Relaxed structures: amorphous Zn47In40Sn13 oxide

A learned potential made each cell by melting and quenching, and DFT then relaxed it at 0 K.

A cell of the glass, with its volume free (In18O60Sn6Zn21), relaxed in r2SCAN+rVV10:
105
Lattice="10.9657 0 0 0 10.9657 0 0 0 10.9657" pbc="T T T"
O 3.049 1.923 0.04
Zn 9.925 7.674 0.001
O 7.235 9.602 0.002
O 5.263 0.53 0.201
O 2.417 9.906 0.206
Sn 6.561 7.734 0.441
O 10.383 5.915 0.486
Sn 10.272 2.317 0.733
O 8.801 0.949 1.013
O 3.941 4.668 1.205
In 8.456 5.106 1.152
In 3.454 0.296 1.446
O 8.286 7.264 1.384
In 2.346 3.288 1.49
O 2.228 7.205 1.492
In 6.848 0.252 1.57
Zn 9.801 10.455 1.705
Zn 5.463 3.319 1.76
O 0.847 1.697 1.886
Zn 0.73 6.005 1.897
O 5.238 7.674 1.912
O 6.777 4.691 2.24
O 9.586 3.603 2.263
Zn 3.797 6.301 2.294
Zn 1.496 8.699 2.55
O 3.896 2.179 2.651
O 10.626 9.205 2.804
O 5.059 10.657 2.839
O 6.593 1.896 2.976
O 1.503 4.508 2.951
O 7.727 9.804 2.954
O 2.248 10.478 3.034
In 8.99 7.981 3.371
Zn 5.907 8.844 3.4
Zn 8.294 2.579 3.479
O 10.43 6.434 3.463
O 9.669 1.081 3.691
Zn 6.254 5.752 3.711
In 0.769 0.837 3.806
In 10.386 4.397 4.034
O 4.317 5.596 4.016
Sn 4.982 1.274 4.185
O 7.171 7.316 4.266
O 2.175 7.767 4.312
In 2.784 4.158 4.703
Zn 2.745 9.595 4.727
In 8.422 10.792 4.759
O 8.534 3.885 4.879
O 4.686 8.705 4.885
O 1.936 2.224 4.975
Zn 0.619 6.879 5.052
O 4.67 2.94 5.303
Zn 3.802 6.988 5.344
O 6.344 0.157 5.436
O 9.196 8.972 5.397
O 0.786 4.879 5.474
O 3.785 0.154 5.71
O 1.118 10.698 5.666
Zn 7.803 7.651 6.14
O 8.78 1.023 6.421
Zn 10.809 9.452 6.442
O 3.208 5.362 6.522
O 9.013 6.243 6.585
Sn 5.069 9.645 6.606
Sn 2.281 1.141 6.685
In 7.985 4.486 6.812
O 0.617 7.706 6.777
O 6.111 5.591 7.012
Zn 0.178 4.208 7.122
In 4.745 3.989 7.15
In 6.911 1.117 7.285
O 3.904 8.076 7.318
O 6.662 8.628 7.388
O 0.857 2.372 7.531
O 6.624 3.08 7.828
In 2.2 6.756 7.905
O 9.489 3.591 8.022
Zn 10.128 7.001 7.957
O 5.313 0.033 8.113
In 9.933 1.481 8.083
O 3.583 2.544 8.173
O 10.442 10.284 8.204
In 5.539 7.041 8.415
O 2.232 0.236 8.519
O 0.531 5.56 8.477
O 8.044 0.899 9.116
O 8.957 7.8 9.261
In 1.78 2.31 9.445
O 3.725 6.127 9.401
O 1.47 8.168 9.38
In 8.732 9.859 9.463
Zn 7.476 2.834 9.709
Sn 0.973 10.123 9.703
Zn 4.643 1.92 9.838
Zn 5.592 10.201 9.812
Zn 10.498 4.723 9.852
O 0.016 1.17 10.051
O 5.035 8.398 10.1
O 6.542 6.114 10.24
Zn 4.901 4.973 10.52
O 5.829 3.237 10.653
O 8.96 3.609 10.665
In 3.072 7.898 10.68
O 0.816 3.594 10.873
O 10.352 9.569 10.924

A cell of the glass, with its volume free (In18O58Sn5Zn21), relaxed in r2SCAN+rVV10:
102
Lattice="10.8508 0 0 0 10.8508 0 0 0 10.8508" pbc="T T T"
O 0.858 4.109 0.115
O 3.478 2.684 0.161
O 2.619 9.566 0.376
O 7.916 6.158 0.521
Sn 1.476 7.782 0.628
In 9.355 1.234 0.693
Zn 4.247 8.44 0.986
O 8.975 3.251 1.089
O 0.036 6.36 1.147
Zn 6.421 2.413 1.447
O 3.12 6.866 1.464
O 7.417 0.685 1.563
O 8.974 8.448 1.616
O 5.897 9.175 1.595
Zn 1.379 10.638 1.606
In 4.739 5.294 1.835
In 1.346 4.888 2.037
Zn 3.345 2.308 2.053
In 7.221 7.543 2.145
O 10.427 0.409 2.236
O 1.183 8.8 2.491
O 6.418 4.01 2.629
O 5.009 1.662 2.709
O 3.222 4.265 2.829
Zn 9.963 6.999 2.777
O 2.071 1.134 2.977
In 8.629 4.022 2.981
O 5.563 6.764 3.109
Zn 9.553 9.777 3.082
In 6.22 10.786 3.144
O 0.144 3.827 3.41
O 8.352 6.032 3.575
O 0.89 6.25 3.684
O 7.647 9.288 3.76
In 0.148 1.75 3.864
O 8.949 2.363 4.09
Zn 5.458 2.824 4.3
Zn 3.155 0.299 4.371
Sn 1.326 8.076 4.37
O 10.047 8.267 4.396
O 4.757 10.021 4.447
Zn 4.953 8.13 4.474
Zn 6.635 5.792 4.577
Zn 3.531 5.3 4.652
O 3.254 7.263 4.839
O 10.134 0.049 4.942
O 6.528 1.27 4.894
O 5.314 4.558 5.261
In 0.45 5.082 5.332
O 2.049 9.708 5.31
Sn 8.23 8.456 5.487
In 8.434 1.113 5.627
O 3.872 1.639 5.692
O 6.414 7.488 5.699
O 2.33 4.352 5.792
O 0.994 1.849 6.147
O 1.048 7.176 6.335
In 5.443 0.261 6.407
O 9.718 4.451 6.379
In 0.649 10.669 6.545
O 7.576 10.087 6.553
Sn 2.695 2.74 6.94
In 2.948 8.072 6.911
O 8.802 7.342 6.972
Zn 5.178 4.98 7.187
Zn 10.379 2.952 7.405
O 4.711 9.42 7.402
O 9.168 1.501 7.503
Zn 8.714 5.468 7.696
O 4.251 6.657 7.682
Zn 10.587 7.665 7.685
O 10.285 9.62 7.851
O 6.08 1.565 7.958
In 6.111 7.83 8.049
O 4.119 3.668 8.125
O 1.99 9.595 8.108
O 6.755 5.745 8.151
O 1.181 3.582 8.293
Zn 8.532 10.269 8.28
O 2.96 1.347 8.581
Zn 7.787 2.154 8.824
O 8.674 3.923 9.14
O 10.107 6.262 9.076
Zn 1.038 5.325 9.228
In 3.648 9.988 9.3
Sn 4.753 2.178 9.42
O 7.614 8.731 9.399
Zn 0.555 10.154 9.413
Zn 3.903 6.493 9.651
O 2.029 6.869 9.691
O 8.304 0.504 9.891
O 4.836 8.293 9.908
In 1.673 2.421 10.035
In 6.925 4.872 10.074
O 5 0.344 10.286
O 6.384 2.863 10.398
O 0.448 0.87 10.543
In 9.172 7.617 10.477
O 0.008 8.793 10.582
Zn 9.781 4.506 10.689
O 5.024 5.377 10.693
In 6.741 10.194 10.771
